Relaxed structures: Pm-3m KMgF3(100) on Pm-3m SrZrO3(100)

1 cell of KMgF3(100) on 1 of SrZrO3(100), with [001] along [010]; the film is strained by +4.8% and +4.8% in the plane and −2.3% along its normal. The learned potential PET-MAD placed the film on the substrate, for up to three pairs of terminations. DFT then relaxed up to 6 Å on each side of the interface, with the rest of the substrate held and the rest of the film rigid, and the same atoms of each slab alone.

The interface (15 F, 5 K, 5 Mg, 15 O, 5 Sr and 5 Zr atoms), relaxed in r2SCAN+rVV10:
50
Lattice="4.1398 0 0 0 4.1398 0 0 0 51.2" pbc="T T F"
O 0.002 2.064 6.691
Zr 2.068 2.065 6.677
O 2.075 4.136 6.69
Sr 4.132 4.134 8.511
O 2.075 2.068 8.631
O 0.004 2.07 10.717
Zr 2.071 2.069 10.722
O 2.084 4.139 10.719
Sr 0 0 12.768
O 2.07 2.07 12.768
O 2.07 0 14.838
O 0 2.07 14.838
Zr 2.07 2.07 14.838
Sr 0 0 16.908
O 2.07 2.07 16.908
O 2.07 0 18.978
O 0 2.07 18.978
Zr 2.07 2.07 18.978
Sr 0.001 0.112 21.014
O 2.07 1.986 21.042
O 0 1.98 23.107
Zr 2.069 2.084 23.13
O 2.069 4.113 23.107
Sr 0 0.14 25.042
O 2.07 1.945 25.169
F 0.001 1.972 27.121
Mg 2.071 2.019 27.096
F 2.071 4.069 27.125
F 2.071 2.007 29.051
K 0.001 4.073 29.071
F 0.001 2.007 30.992
Mg 2.071 2.006 30.989
F 2.071 4.076 30.993
F 2.071 2.006 32.928
K 0.001 4.076 32.928
F 0.001 2.006 34.858
Mg 2.071 2.006 34.858
F 2.071 4.076 34.858
F 2.071 2.006 36.788
K 0.001 4.076 36.788
F 0.001 2.006 38.718
Mg 2.071 2.006 38.718
F 2.071 4.076 38.718
K 4.138 4.073 40.633
F 2.07 2.007 40.659
F 0.002 2.007 42.585
Mg 2.07 2.007 42.611
F 2.072 4.078 42.585
K 0.003 4.076 44.404
F 2.068 2.009 44.541

The strained slab of Pm-3m KMgF3(100) alone (15 F, 5 K and 5 Mg atoms), relaxed in r2SCAN+rVV10:
25
Lattice="4.1398 0 0 0 4.1398 0 0 0 30.72" pbc="T T F"
F 4.138 2.01 6.617
F 2.067 4.081 6.615
Mg 2.068 2.011 6.714
K 0 4.08 8.544
F 2.069 2.01 8.617
F 0.001 2.01 10.546
F 2.07 4.08 10.547
Mg 2.071 2.01 10.557
F 2.072 2.01 12.492
K 0.002 4.08 12.492
F 0.002 2.01 14.422
Mg 2.072 2.01 14.422
F 2.072 4.08 14.422
F 2.072 2.01 16.352
K 0.002 4.08 16.352
F 0.002 2.01 18.282
Mg 2.072 2.01 18.282
F 2.072 4.08 18.282
F 2.07 2.01 20.223
K 4.139 4.076 20.197
F 0.003 2.01 22.148
F 2.073 4.081 22.149
Mg 2.071 2.011 22.174
K 0.003 4.08 23.968
F 2.068 2.012 24.105

The interface (15 F, 5 K, 5 Mg, 15 O, 5 Sr and 5 Zr atoms), relaxed in r2SCAN+rVV10:
50
Lattice="4.1398 0 0 0 4.1398 0 0 0 51.84" pbc="T T F"
O 2.052 2.053 6.742
Sr 0.012 0.011 7.052
Zr 2.069 2.069 8.767
O 4.137 2.063 8.824
O 2.067 4.137 8.823
O 2.069 2.069 10.899
Sr 0 4.137 10.959
O 2.07 0 12.954
O 0 2.07 12.954
Zr 2.07 2.07 12.954
Sr 0 0 15.024
O 2.07 2.07 15.024
O 2.07 0 17.094
O 0 2.07 17.094
Zr 2.07 2.07 17.094
Sr 0 0 19.164
O 2.07 2.07 19.164
O 2.116 0.004 21.177
Zr 2.058 2.072 21.222
O 0.01 2.078 21.265
O 2.159 2.082 23.302
Sr 3.989 4.132 23.337
O 1.954 0.012 25.016
Zr 1.996 2.067 25.305
O 4.064 2.099 25.627
F 2 2.128 27.548
Mg 4.069 2.146 27.687
F 4.066 0.067 27.842
K 1.997 0.073 29.612
F 4.069 2.141 29.62
F 4.067 0.074 31.564
F 1.997 2.144 31.55
Mg 4.067 2.144 31.559
K 1.997 0.075 33.497
F 4.067 2.145 33.497
F 4.067 0.075 35.427
F 1.997 2.145 35.427
Mg 4.067 2.145 35.427
K 1.997 0.075 37.357
F 4.067 2.145 37.357
F 4.067 0.075 39.287
F 1.997 2.145 39.287
Mg 4.067 2.145 39.287
K 1.994 0.071 41.202
F 4.065 2.145 41.228
F 4.068 0.076 43.154
F 1.997 2.145 43.154
Mg 4.066 2.145 43.18
K 1.998 0.074 44.973
F 4.063 2.147 45.11

The interface (15 F, 5 K, 5 Mg, 15 O, 5 Sr and 5 Zr atoms), relaxed in r2SCAN+rVV10:
50
Lattice="4.1398 0 0 0 4.1398 0 0 0 51.84" pbc="T T F"
O 2.052 2.053 6.806
Sr 0.012 0.011 7.117
Zr 2.069 2.069 8.831
O 4.137 2.063 8.888
O 2.067 4.137 8.888
O 2.069 2.069 10.963
Sr 0 4.137 11.024
O 2.07 0 13.019
O 0 2.07 13.019
Zr 2.07 2.07 13.019
Sr 0 0 15.089
O 2.07 2.07 15.089
O 2.07 0 17.159
O 0 2.07 17.159
Zr 2.07 2.07 17.159
Sr 0 0 19.229
O 2.07 2.07 19.229
O 2.064 0 21.29
Zr 2.07 2.071 21.287
O 4.139 2.069 21.29
Sr 0.009 0.004 23.42
O 2.067 2.067 23.366
O 0.002 2.068 25.362
Zr 2.073 2.07 25.371
O 2.071 4.139 25.362
K 0.001 0.003 27.502
F 2.072 2.069 27.564
F 2.072 0 29.494
F 0.003 2.07 29.494
Mg 2.072 2.07 29.507
F 2.073 2.07 31.44
K 0.006 4.138 31.431
F 0.005 2.069 33.378
Mg 2.075 2.069 33.378
F 2.075 4.139 33.378
F 2.075 2.069 35.308
K 0.005 4.139 35.308
F 0.005 2.069 37.238
Mg 2.075 2.069 37.238
F 2.075 4.139 37.238
F 2.075 2.069 39.168
K 0.005 4.139 39.168
F 2.07 0 41.112
F 0.005 2.067 41.114
Mg 2.076 2.071 41.103
F 2.073 2.069 43.041
K 0 4.137 43.107
Mg 2.07 2.069 44.946
F 4.139 2.068 45.038
F 2.069 4.139 45.041

The strained slab of Pm-3m KMgF3(100) alone (15 F, 5 K and 5 Mg atoms), relaxed in r2SCAN+rVV10:
25
Lattice="4.1398 0 0 0 4.1398 0 0 0 30.72" pbc="T T F"
F 2.078 2.068 6.618
K 0.009 4.136 6.754
Mg 2.079 2.067 8.546
F 0.009 2.067 8.58
F 2.079 4.137 8.58
F 2.079 2.068 10.5
K 0.01 4.137 10.523
F 0.01 2.068 12.441
Mg 2.08 2.068 12.441
F 2.08 4.138 12.441
F 2.08 2.068 14.371
K 0.01 4.138 14.371
F 0.01 2.068 16.301
Mg 2.08 2.068 16.301
F 2.08 4.138 16.301
F 2.08 2.068 18.231
K 0.01 4.138 18.231
F 0.011 2.065 20.176
Mg 2.081 2.069 20.165
F 2.075 4.139 20.174
F 2.079 2.068 22.104
K 0.006 4.136 22.17
Mg 2.076 2.068 24.008
F 0.005 2.066 24.101
F 2.074 4.138 24.104
